Relaxed structures: Fm-3m Pt(111) on Pmn21 Cu3PSe4(010)

14 cells of Pt(111) on 2 of Cu3PSe4(010), with [2-31] along [100]; the film is strained by +3.7% and −0.3% in the plane and −2.1% along its normal. The learned potential PET-MAD placed the film on the substrate, for up to three pairs of terminations. DFT then relaxed up to 6 Å on each side of the interface, with the rest of the substrate held and the rest of the film rigid, and the same atoms of each slab alone.

The interface (Cu48P16Pt84Se64), relaxed in r2SCAN+rVV10:
212
Lattice="0 7.6379 0 -12.713 0 0 0 0 51.2" pbc="T T F"
Se -7.018 2.011 6.71
Se -0.661 2.011 6.71
Se -7.027 5.642 6.718
Se -0.671 5.642 6.718
Cu -9.119 1.846 7.639
Cu -2.763 1.846 7.639
Se -10.398 3.816 7.611
Se -4.042 3.816 7.611
Cu -9.131 5.785 7.64
Cu -2.774 5.785 7.64
P -12.667 3.826 7.846
P -6.31 3.826 7.846
Cu -6.596 0.007 8.003
Cu -0.239 0.007 8.003
Se -10.415 -0.001 8.204
Se -4.058 -0.001 8.204
Cu -9.511 3.82 9.863
Cu -3.155 3.82 9.863
Se -7.106 3.821 9.983
Se -0.749 3.821 9.983
P -9.52 0.001 10.262
Se -7.252 0 10.297
P -3.164 0.001 10.262
Se -0.895 0 10.297
Cu -12.626 1.963 11.192
Cu -6.269 1.963 11.192
Cu -12.626 5.675 11.196
Cu -6.27 5.675 11.196
Se -10.257 1.857 11.285
Se -3.9 1.857 11.285
Se -10.257 5.781 11.285
Se -3.9 5.781 11.285
Se -7.079 1.962 13.443
Se -0.722 1.962 13.443
Se -7.079 5.676 13.443
Se -0.722 5.676 13.443
Cu -9.443 1.874 13.542
Cu -3.087 1.874 13.542
Cu -9.443 5.764 13.542
Cu -3.087 5.764 13.542
P -12.692 3.819 14.533
Se -10.425 3.819 14.488
P -6.335 3.819 14.533
Se -4.069 3.819 14.488
Cu -12.712 0 14.667
Se -10.313 0 14.726
Cu -6.355 0 14.667
Se -3.957 0 14.726
Se -7.135 3.819 16.641
Se -0.778 3.819 16.641
Cu -9.533 3.819 16.7
Cu -3.177 3.819 16.7
P -9.513 0 16.834
P -3.157 0 16.834
Se -7.247 0 16.879
Se -0.891 0 16.879
Cu -12.622 1.945 17.824
Cu -6.265 1.945 17.824
Cu -12.622 5.693 17.824
Cu -6.265 5.693 17.824
Se -10.257 1.857 17.924
Se -3.9 1.857 17.924
Se -10.257 5.781 17.924
Se -3.9 5.781 17.924
Se -7.079 1.962 20.082
Se -0.722 1.962 20.082
Se -7.079 5.676 20.082
Se -0.722 5.676 20.082
Cu -9.443 1.874 20.181
Cu -3.087 1.874 20.181
Cu -9.443 5.764 20.181
Cu -3.087 5.764 20.181
Se -10.425 3.819 21.127
Se -4.069 3.819 21.127
P -12.692 3.819 21.172
P -6.335 3.819 21.172
Cu -12.712 0 21.306
Cu -6.355 0 21.306
Se -10.313 0 21.365
Se -3.957 0 21.365
Cu -9.533 3.819 23.339
Se -7.135 3.819 23.28
Cu -3.177 3.819 23.339
Se -0.778 3.819 23.28
P -9.513 0 23.472
Se -7.247 0 23.518
P -3.157 0 23.472
Se -0.891 0 23.518
Cu -12.622 1.945 24.463
Cu -6.265 1.945 24.463
Cu -12.622 5.693 24.463
Cu -6.265 5.693 24.463
Se -10.257 1.857 24.563
Se -3.9 1.857 24.563
Se -10.257 5.781 24.563
Se -3.9 5.781 24.563
Se -7.086 2.012 26.704
Se -0.712 1.964 26.714
Se -7.056 5.686 26.709
Se -0.675 5.679 26.732
Cu -3.086 1.91 26.811
Cu -9.458 2.02 26.808
Cu -9.427 5.574 26.814
Cu -3.033 5.575 26.792
Cu -6.172 0.055 27.734
P -12.629 3.811 27.793
Se -10.228 7.61 27.795
Cu -12.608 0.028 27.91
P -6.339 3.85 27.858
Se -4.039 3.763 27.945
Se -3.811 7.548 27.901
Se -10.402 3.809 28.053
P -9.406 0.609 29.801
Se -0.821 3.782 29.941
Se -7.18 7.631 29.863
P -3.124 0.226 30.025
Se -0.852 0.009 30.096
Se -7.092 3.864 30.065
Cu -3.206 3.803 30.216
Cu -9.018 4.774 31.11
Se -10.441 6.625 31.074
Se -3.853 5.87 31.277
Cu -6.976 1.741 31.371
Cu -0.469 1.999 31.431
Cu -0.564 5.611 31.374
Cu -6.671 5.926 31.395
Se -4.467 2.154 31.584
Se -10.358 2.751 31.68
Pt -8.685 2.166 33.318
Pt -0.59 3.838 33.304
Pt -2.396 5.998 33.288
Pt -9.675 7.104 33.347
Pt -6.954 0.009 33.361
Pt -11.569 1.574 33.43
Pt -6.011 2.848 33.435
Pt -3.227 3.298 33.364
Pt -10.626 4.456 33.412
Pt -7.875 4.92 33.433
Pt -5.159 5.476 33.422
Pt -4.24 0.572 33.452
Pt -1.54 1.032 33.477
Pt -12.415 6.587 33.49
Pt -9.96 1.091 35.647
Pt -7.265 1.667 35.602
Pt -3.617 4.894 35.647
Pt -0.93 5.46 35.61
Pt -8.161 6.581 35.628
Pt -12.67 0.576 35.693
Pt -4.508 2.196 35.702
Pt -1.788 2.743 35.651
Pt -11.795 3.295 35.664
Pt -9.065 3.814 35.658
Pt -6.334 4.399 35.673
Pt -10.865 5.981 35.672
Pt -5.436 7.117 35.67
Pt -2.711 7.614 35.676
Pt -2.075 4.354 37.846
Pt -8.431 0.533 37.855
Pt -5.726 1.077 37.873
Pt -2.983 1.611 37.879
Pt -0.266 2.168 37.876
Pt -10.25 2.708 37.876
Pt -7.523 3.253 37.856
Pt -4.802 3.807 37.885
Pt -12.08 4.896 37.87
Pt -9.341 5.441 37.859
Pt -6.629 5.991 37.872
Pt -3.901 6.526 37.865
Pt -1.168 7.07 37.869
Pt -11.151 7.62 37.877
Pt -4.174 0.5 40.062
Pt -1.45 1.046 40.062
Pt -11.439 1.591 40.062
Pt -8.715 2.137 40.062
Pt -5.991 2.682 40.062
Pt -3.266 3.228 40.062
Pt -0.542 3.773 40.062
Pt -10.531 4.319 40.062
Pt -7.807 4.865 40.062
Pt -5.082 5.41 40.062
Pt -2.358 5.956 40.062
Pt -12.347 6.501 40.062
Pt -9.623 7.047 40.062
Pt -6.899 7.592 40.062
Pt -12.638 0.486 42.261
Pt -9.913 1.032 42.261
Pt -7.189 1.577 42.261
Pt -4.465 2.123 42.261
Pt -1.741 2.668 42.261
Pt -11.73 3.214 42.261
Pt -9.005 3.76 42.261
Pt -6.281 4.305 42.261
Pt -3.557 4.851 42.261
Pt -0.833 5.396 42.261
Pt -10.822 5.942 42.261
Pt -8.097 6.487 42.261
Pt -5.373 7.033 42.261
Pt -2.649 7.578 42.261
Pt -8.389 0.477 44.499
Pt -5.664 1.022 44.499
Pt -2.94 1.568 44.499
Pt -0.216 2.114 44.499
Pt -10.205 2.659 44.499
Pt -7.481 3.205 44.499
Pt -4.756 3.75 44.499
Pt -2.032 4.296 44.499
Pt -12.021 4.841 44.499
Pt -9.297 5.387 44.499
Pt -6.572 5.932 44.499
Pt -3.848 6.478 44.499
Pt -1.124 7.024 44.499
Pt -11.113 7.569 44.499

The strained slab of Fm-3m Pt(111) alone (Pt84), relaxed in r2SCAN+rVV10:
84
Lattice="0 7.6379 0 -12.713 0 0 0 0 25.6" pbc="T T F"
Pt -6.977 0.056 7.295
Pt -4.253 0.601 7.295
Pt -1.528 1.147 7.295
Pt -11.517 1.693 7.295
Pt -8.793 2.236 7.295
Pt -6.069 2.783 7.295
Pt -3.345 3.328 7.295
Pt -0.62 3.874 7.295
Pt -10.609 4.419 7.295
Pt -7.885 4.966 7.295
Pt -5.161 5.512 7.295
Pt -2.436 6.056 7.295
Pt -12.425 6.601 7.295
Pt -9.701 7.147 7.295
Pt -2.719 0.023 9.528
Pt -12.708 0.568 9.527
Pt -9.984 1.113 9.528
Pt -7.26 1.659 9.528
Pt -4.535 2.205 9.528
Pt -1.811 2.751 9.528
Pt -11.8 3.296 9.528
Pt -9.076 3.841 9.528
Pt -6.351 4.387 9.528
Pt -3.628 4.933 9.528
Pt -0.903 5.479 9.528
Pt -10.892 6.023 9.528
Pt -8.168 6.569 9.528
Pt -5.444 7.116 9.528
Pt -8.453 0.537 11.716
Pt -5.729 1.083 11.716
Pt -3.005 1.628 11.716
Pt -0.281 2.174 11.716
Pt -10.269 2.719 11.716
Pt -7.545 3.265 11.716
Pt -4.821 3.811 11.716
Pt -2.097 4.356 11.716
Pt -12.086 4.902 11.715
Pt -9.361 5.447 11.716
Pt -6.637 5.993 11.716
Pt -3.913 6.538 11.716
Pt -1.189 7.084 11.716
Pt -11.178 7.629 11.716
Pt -4.186 0.512 13.9
Pt -1.462 1.058 13.9
Pt -11.45 1.604 13.9
Pt -8.726 2.149 13.9
Pt -6.002 2.695 13.9
Pt -3.278 3.24 13.9
Pt -0.553 3.786 13.9
Pt -10.542 4.331 13.9
Pt -7.818 4.877 13.9
Pt -5.094 5.423 13.9
Pt -2.37 5.968 13.9
Pt -12.359 6.514 13.9
Pt -9.634 7.059 13.9
Pt -6.91 7.605 13.9
Pt -12.649 0.499 16.099
Pt -9.925 1.044 16.099
Pt -7.201 1.59 16.099
Pt -4.476 2.135 16.099
Pt -1.752 2.681 16.099
Pt -11.741 3.226 16.099
Pt -9.017 3.772 16.099
Pt -6.293 4.318 16.099
Pt -3.568 4.863 16.099
Pt -0.844 5.409 16.099
Pt -10.833 5.954 16.099
Pt -8.109 6.5 16.099
Pt -5.384 7.045 16.099
Pt -2.66 7.591 16.099
Pt -8.4 0.489 18.337
Pt -5.676 1.035 18.337
Pt -2.952 1.58 18.337
Pt -0.227 2.126 18.337
Pt -10.216 2.672 18.337
Pt -7.492 3.217 18.337
Pt -4.768 3.763 18.337
Pt -2.044 4.308 18.337
Pt -12.032 4.854 18.337
Pt -9.308 5.399 18.337
Pt -6.584 5.945 18.337
Pt -3.86 6.49 18.337
Pt -1.135 7.036 18.337
Pt -11.124 7.582 18.337
